Relaxed structures: P-3m1 Nd2O2S(01-11) on P-4m2 AlGaAs2(100) [zincblende (110)]

3 cells of Nd2O2S(01-11) on 4 of AlGaAs2(100), with [11-2-3] along [010]; the film is strained by +4.6% and −4.2% in the plane and +0.1% along its normal. The learned potential PET-MAD placed the film on the substrate, for up to three pairs of terminations. DFT then relaxed up to 6 Å on each side of the interface, with the rest of the substrate held and the rest of the film rigid, and the same atoms of each slab alone.

The interface (24 Al, 48 As, 24 Ga, 36 Nd, 36 O and 18 S atoms), relaxed in r2SCAN+rVV10:
186
Lattice="-7.9918 0 0 -3.9959 -11.3438 0 0 0 56" pbc="T T F"
As -9.993 -7.261 7.313
As -5.997 -7.261 7.313
As -5.997 -1.589 7.313
As -2.001 -1.589 7.313
Ga -7.995 -6.09 8.005
Ga -3.999 -6.09 8.005
Ga -7.995 -0.418 8.005
Ga -3.999 -0.418 8.005
Al -9.99 -8.497 9.445
Al -5.994 -8.497 9.445
Al -5.994 -2.825 9.445
Al -1.998 -2.825 9.445
As -7.994 -9.912 9.563
As -3.998 -9.912 9.563
As -7.994 -4.24 9.563
As -3.998 -4.24 9.563
As -9.987 -7.128 11.517
As -5.991 -7.128 11.517
As -5.991 -1.456 11.517
As -1.995 -1.456 11.517
Ga -7.988 -5.69 11.561
Ga -3.992 -5.69 11.561
Ga -7.988 -0.018 11.561
Ga -3.992 -0.018 11.561
As -7.992 -9.923 13.539
As -3.996 -9.923 13.539
Al -9.99 -8.508 13.539
Al -5.994 -8.508 13.539
As -7.992 -4.251 13.539
As -3.996 -4.251 13.539
Al -5.994 -2.836 13.539
Al -1.998 -2.836 13.539
As -9.99 -7.093 15.537
As -5.994 -7.093 15.537
Ga -7.992 -5.672 15.537
Ga -3.996 -5.672 15.537
As -5.994 -1.421 15.537
As -1.998 -1.421 15.537
Ga -3.996 0 15.537
Ga 0 0 15.537
As -7.992 -9.923 17.535
As -3.996 -9.923 17.535
Al -9.99 -8.508 17.535
Al -5.994 -8.508 17.535
As -7.992 -4.251 17.535
As -3.996 -4.251 17.535
Al -5.994 -2.836 17.535
Al -1.998 -2.836 17.535
As -9.99 -7.093 19.533
As -5.994 -7.093 19.533
Ga -7.992 -5.672 19.533
Ga -3.996 -5.672 19.533
As -5.994 -1.421 19.533
As -1.998 -1.421 19.533
Ga -3.996 0 19.533
Ga 0 0 19.533
As -7.992 -9.923 21.531
As -3.996 -9.923 21.531
Al -9.99 -8.508 21.531
Al -5.994 -8.508 21.531
As -7.992 -4.251 21.531
As -3.996 -4.251 21.531
Al -5.994 -2.836 21.531
Al -1.998 -2.836 21.531
As -9.99 -7.093 23.529
As -5.994 -7.093 23.529
Ga -7.992 -5.672 23.529
Ga -3.996 -5.672 23.529
As -5.994 -1.421 23.529
As -1.998 -1.421 23.529
Ga -3.996 0 23.529
Ga 0 0 23.529
As -8.013 -9.916 25.505
As -4.016 -9.914 25.545
Al -6.018 -8.51 25.524
As -7.978 -4.263 25.521
As -3.978 -4.256 25.54
Al -5.988 -2.831 25.544
Al -1.97 -2.844 25.513
Al -10.009 -8.478 25.588
As -6.033 -7.087 27.529
Ga -8.025 -5.659 27.53
As -5.983 -1.369 27.51
As -1.957 -1.438 27.532
Ga -3.94 -0.018 27.468
Ga -11.94 -11.28 27.586
Ga -4.062 -5.676 27.551
As -10.004 -7.095 27.679
Al -2.227 -3.276 29.088
As -7.786 -10.169 29.516
Al -5.973 -8.492 29.511
Al -6.187 -2.695 29.53
Al -9.698 -8.741 29.553
As -4.302 -4.36 29.617
As -8.063 -4.299 29.594
As -3.893 -9.936 29.651
O -5.971 -7.794 31.136
O -6.381 -1.94 31.115
S -9.204 -8.362 31.862
Nd -10.262 -11.111 32.139
Nd -5.928 -10.201 32.192
Nd -3.841 -7.189 32.203
Nd -7.478 -6.121 32.176
Nd -8.665 -2.542 32.235
S -3.453 -1.203 32.27
S -2.21 -4.898 32.413
Nd -4.901 -3.536 32.548
O -0.271 -0.442 32.864
O -4.125 -9.175 33.129
O -5.383 -5.801 33.109
O -7.032 -3.606 33.364
O -6.61 -10.071 34.376
O -7.89 -6.44 34.395
O -1.312 -2.583 34.561
S -9.724 -11.017 35.073
Nd -8.259 -8.553 35.191
Nd -9.532 -4.788 35.171
Nd -2.863 -0.967 35.153
S -3.06 -7.162 35.307
S -4.397 -3.362 35.336
Nd -4.511 -9.578 35.396
Nd -5.871 -5.799 35.445
Nd -7.247 -2.1 35.457
O -6.208 -8.02 36.221
O -0.842 -0.426 36.24
O -7.508 -4.283 36.279
O -8.747 -8.568 37.467
O -2.087 -4.787 37.467
O -3.419 -1.006 37.467
Nd -9.112 -10.736 38.221
Nd -2.452 -6.955 38.221
Nd -3.784 -3.174 38.221
S -3.892 -9.426 38.373
S -5.224 -5.645 38.373
S -6.556 -1.864 38.373
Nd -6.662 -8.112 38.524
Nd -7.994 -4.331 38.524
Nd -1.334 -0.55 38.524
O -7.029 -10.278 39.281
O -8.361 -6.497 39.281
O -1.701 -2.715 39.281
O -9.562 -10.841 40.532
O -2.902 -7.06 40.532
O -4.234 -3.279 40.532
Nd -3.267 -9.228 41.286
Nd -4.599 -5.446 41.286
Nd -5.931 -1.665 41.286
S -6.039 -7.918 41.438
S -7.371 -4.137 41.438
S -0.711 -0.355 41.438
Nd -7.477 -10.385 41.589
Nd -8.809 -6.604 41.589
Nd -2.149 -2.823 41.589
O -9.176 -8.769 42.346
O -2.516 -4.988 42.346
O -3.848 -1.207 42.346
O -3.693 -9.293 43.658
O -5.025 -5.511 43.658
O -6.357 -1.73 43.658
Nd -5.386 -7.724 44.395
Nd -6.718 -3.943 44.395
Nd -0.058 -0.162 44.395
S -6.858 -10.162 44.564
S -8.19 -6.381 44.564
S -1.53 -2.599 44.564
Nd -9.655 -8.8 44.776
Nd -2.995 -5.019 44.776
Nd -4.327 -1.237 44.776
O -10.01 -10.986 45.562
O -3.35 -7.205 45.562
O -4.682 -3.423 45.562
O -5.897 -7.791 46.691
O -7.229 -4.01 46.691
O -0.569 -0.229 46.691
Nd -6.209 -9.998 47.463
Nd -7.541 -6.217 47.463
Nd -0.881 -2.436 47.463
Nd -10.558 -11.024 47.919
S -8.977 -8.62 47.9
Nd -3.898 -7.243 47.919
S -2.317 -4.839 47.9
Nd -5.23 -3.461 47.919
S -3.649 -1.057 47.9
O -4.262 -9.443 48.49
O -5.594 -5.662 48.49
O -6.926 -1.88 48.49

The strained slab of P-3m1 Nd2O2S(01-11) alone (36 Nd, 36 O and 18 S atoms), relaxed in r2SCAN+rVV10:
90
Lattice="-7.9918 0 0 -3.9959 -11.3438 0 0 0 30.24" pbc="T T F"
O -5.65 -7.908 6.713
O -6.982 -4.127 6.713
O -0.322 -0.345 6.713
Nd -5.966 -10.107 7.301
S -8.927 -8.71 7.33
Nd -7.298 -6.326 7.301
S -2.267 -4.929 7.33
Nd -8.63 -2.545 7.301
S -3.599 -1.148 7.33
Nd -10.358 -11.116 7.726
Nd -3.698 -7.335 7.726
Nd -5.03 -3.554 7.726
O -3.991 -9.547 8.463
O -5.323 -5.766 8.463
O -6.655 -1.985 8.463
O -6.554 -10.146 9.584
O -7.886 -6.365 9.584
O -1.226 -2.583 9.584
Nd -8.226 -8.557 10.324
Nd -9.558 -4.776 10.324
Nd -2.899 -0.995 10.324
S -9.72 -10.962 10.539
S -3.06 -7.181 10.539
S -4.392 -3.4 10.539
Nd -4.54 -9.609 10.713
Nd -5.872 -5.827 10.713
Nd -7.204 -2.046 10.713
O -6.199 -8.04 11.426
O -7.532 -4.258 11.426
O -0.872 -0.477 11.426
O -8.728 -8.571 12.681
O -2.068 -4.79 12.681
O -3.4 -1.008 12.681
Nd -9.093 -10.738 13.435
Nd -10.425 -6.957 13.435
Nd -3.765 -3.176 13.435
S -3.873 -9.429 13.588
S -5.205 -5.647 13.588
S -6.537 -1.866 13.588
Nd -6.643 -8.115 13.738
Nd -7.975 -4.333 13.738
Nd -1.315 -0.552 13.738
O -7.01 -10.28 14.496
O -8.342 -6.499 14.496
O -1.682 -2.718 14.496
O -9.543 -10.844 15.746
O -2.883 -7.063 15.746
O -4.215 -3.281 15.746
Nd -11.24 -9.23 16.5
Nd -4.58 -5.449 16.5
Nd -5.912 -1.668 16.5
S -6.02 -7.92 16.652
S -7.352 -4.139 16.652
S -0.692 -0.358 16.652
Nd -7.458 -10.387 16.803
Nd -8.79 -6.606 16.803
Nd -2.13 -2.825 16.803
O -9.157 -8.772 17.561
O -2.497 -4.99 17.561
O -3.829 -1.209 17.561
O -3.674 -9.295 18.872
O -5.006 -5.514 18.872
O -6.338 -1.732 18.872
Nd -5.367 -7.727 19.609
Nd -6.699 -3.945 19.609
Nd -8.031 -0.164 19.609
S -6.839 -10.164 19.779
S -8.171 -6.383 19.779
S -1.511 -2.602 19.779
Nd -9.636 -8.802 19.99
Nd -2.976 -5.021 19.99
Nd -4.308 -1.24 19.99
O -9.991 -10.988 20.776
O -3.331 -7.207 20.776
O -4.663 -3.426 20.776
O -5.878 -7.794 21.905
O -7.21 -4.012 21.905
O -0.55 -0.231 21.905
Nd -6.19 -10 22.677
Nd -7.522 -6.219 22.677
Nd -0.863 -2.438 22.677
Nd -10.539 -11.026 23.134
S -8.958 -8.622 23.115
Nd -3.879 -7.245 23.134
S -2.298 -4.841 23.115
Nd -5.211 -3.464 23.134
S -3.63 -1.06 23.115
O -4.243 -9.445 23.704
O -5.575 -5.664 23.704
O -6.907 -1.883 23.704

The interface (24 Al, 48 As, 24 Ga, 36 Nd, 36 O and 18 S atoms), relaxed in r2SCAN+rVV10:
186
Lattice="-7.9918 0 0 -3.9959 -11.3438 0 0 0 56" pbc="T T F"
As -8.001 -10.103 7.107
As -4.005 -10.103 7.107
As -8.001 -4.431 7.107
As -4.005 -4.431 7.107
Al -9.998 -8.917 7.764
Al -6.002 -8.917 7.764
Al -6.002 -3.245 7.764
Al -2.006 -3.245 7.764
Ga -7.992 -11.322 9.254
Ga -3.996 -11.322 9.254
As -9.991 -7.084 9.346
As -5.995 -7.084 9.346
Ga -7.992 -5.65 9.254
Ga -3.996 -5.65 9.254
As -5.995 -1.412 9.346
As -1.999 -1.412 9.346
As -7.995 -9.939 11.321
As -3.999 -9.939 11.321
Al -9.992 -8.516 11.346
Al -5.996 -8.516 11.346
As -7.995 -4.267 11.321
As -3.999 -4.267 11.321
Al -5.996 -2.844 11.346
Al -2 -2.844 11.346
As -9.99 -7.093 13.331
As -5.994 -7.093 13.331
Ga -7.992 -5.672 13.331
Ga -3.996 -5.672 13.331
As -5.994 -1.421 13.331
As -1.998 -1.421 13.331
Ga -3.996 0 13.331
Ga 0 0 13.331
As -7.992 -9.923 15.329
As -3.996 -9.923 15.329
Al -9.99 -8.508 15.329
Al -5.994 -8.508 15.329
As -7.992 -4.251 15.329
As -3.996 -4.251 15.329
Al -5.994 -2.836 15.329
Al -1.998 -2.836 15.329
As -9.99 -7.093 17.327
As -5.994 -7.093 17.327
Ga -7.992 -5.672 17.327
Ga -3.996 -5.672 17.327
As -5.994 -1.421 17.327
As -1.998 -1.421 17.327
Ga -3.996 0 17.327
Ga 0 0 17.327
As -7.992 -9.923 19.325
As -3.996 -9.923 19.325
Al -9.99 -8.508 19.325
Al -5.994 -8.508 19.325
As -7.992 -4.251 19.325
As -3.996 -4.251 19.325
Al -5.994 -2.836 19.325
Al -1.998 -2.836 19.325
As -9.99 -7.093 21.323
As -5.994 -7.093 21.323
Ga -7.992 -5.672 21.323
Ga -3.996 -5.672 21.323
As -5.994 -1.421 21.323
As -1.998 -1.421 21.323
Ga -3.996 0 21.323
Ga 0 0 21.323
As -7.992 -9.923 23.321
As -3.996 -9.923 23.321
Al -9.99 -8.508 23.321
Al -5.994 -8.508 23.321
As -7.992 -4.251 23.321
As -3.996 -4.251 23.321
Al -5.994 -2.836 23.321
Al -1.998 -2.836 23.321
As -5.959 -7.111 25.308
Ga -7.959 -5.694 25.287
Ga -3.963 -5.687 25.288
As -6.016 -1.43 25.35
As -2.006 -1.408 25.311
Ga -4.02 -0.007 25.314
Ga -4.002 -11.321 25.368
As -9.962 -7.127 25.363
As -7.993 -9.922 27.337
Al -6 -8.52 27.317
As -7.952 -4.21 27.259
As -3.971 -4.199 27.254
Al -1.938 -2.8 27.327
As -4.01 -9.965 27.446
Al -10.04 -8.532 27.416
Al -5.948 -2.772 27.424
Ga -8.148 -6.045 28.774
Ga -4.123 -6.045 28.766
Ga -3.804 -0.383 28.961
As -6.144 -7.228 29.39
As -1.831 -1.64 29.438
Ga -7.848 -0.149 29.435
As -10.138 -7.208 29.514
As -5.801 -1.557 29.547
O -11.825 -10.957 31.268
O -6.59 -3.591 31.893
O -5.082 -7.287 32.021
Nd -5.487 -9.451 32.332
Nd -8.182 -2.002 32.266
Nd -6.773 -5.757 32.426
S -1.749 -4.34 32.404
S -8.298 -8.17 32.488
S -3.083 -0.483 32.458
Nd -9.8 -10.519 32.616
Nd -4.558 -2.932 32.671
Nd -3.08 -6.755 32.792
O -3.425 -9.09 33.429
O -6.204 -1.3 33.377
O -4.758 -5.097 33.505
O -5.977 -9.546 34.628
O -0.699 -1.98 34.571
O -7.35 -5.768 34.679
Nd -2.365 -0.39 35.349
Nd -7.654 -7.976 35.376
Nd -9.018 -4.163 35.351
S -9.162 -10.372 35.522
S -3.877 -2.768 35.527
S -2.507 -6.596 35.566
Nd -3.967 -9.036 35.717
Nd -5.314 -5.213 35.736
Nd -6.664 -1.432 35.683
O -4.313 -11.234 36.446
O -6.99 -3.628 36.441
O -5.622 -7.446 36.456
O -8.185 -7.969 37.694
O -1.525 -4.188 37.694
O -2.857 -0.406 37.694
Nd -8.55 -10.136 38.448
Nd -9.882 -6.355 38.448
Nd -3.222 -2.574 38.448
S -3.33 -8.827 38.6
S -4.662 -5.045 38.6
S -5.994 -1.264 38.6
Nd -4.768 -11.294 38.751
Nd -6.1 -7.513 38.751
Nd -7.432 -3.731 38.751
O -6.467 -9.678 39.508
O -7.799 -5.897 39.508
O -1.139 -2.116 39.508
O -9 -10.242 40.759
O -2.341 -6.461 40.759
O -3.672 -2.679 40.759
Nd -10.697 -8.628 41.513
Nd -4.037 -4.847 41.513
Nd -5.37 -1.066 41.513
S -4.145 -11.1 41.665
S -5.477 -7.318 41.665
S -6.809 -3.537 41.665
Nd -6.915 -9.786 41.816
Nd -8.247 -6.004 41.816
Nd -1.587 -2.223 41.816
O -8.614 -8.17 42.573
O -1.954 -4.388 42.573
O -3.286 -0.607 42.573
O -3.132 -8.693 43.885
O -4.464 -4.912 43.885
O -5.796 -1.131 43.885
Nd -11.484 -10.906 44.622
Nd -4.824 -7.125 44.622
Nd -6.156 -3.343 44.622
S -6.296 -9.563 44.791
S -7.628 -5.781 44.791
S -0.968 -2 44.791
Nd -9.094 -8.2 45.003
Nd -2.434 -4.419 45.003
Nd -3.766 -0.638 45.003
O -9.448 -10.386 45.789
O -2.788 -6.605 45.789
O -4.12 -2.824 45.789
O -4.004 -10.973 46.917
O -5.336 -7.192 46.917
O -6.668 -3.41 46.917
Nd -5.648 -9.399 47.69
Nd -6.98 -5.617 47.69
Nd -8.312 -1.836 47.69
Nd -9.996 -10.424 48.146
S -8.415 -8.02 48.127
Nd -3.336 -6.643 48.146
S -1.756 -4.239 48.127
Nd -4.668 -2.862 48.146
S -3.088 -0.458 48.127
O -3.7 -8.843 48.717
O -5.032 -5.062 48.717
O -6.364 -1.281 48.717
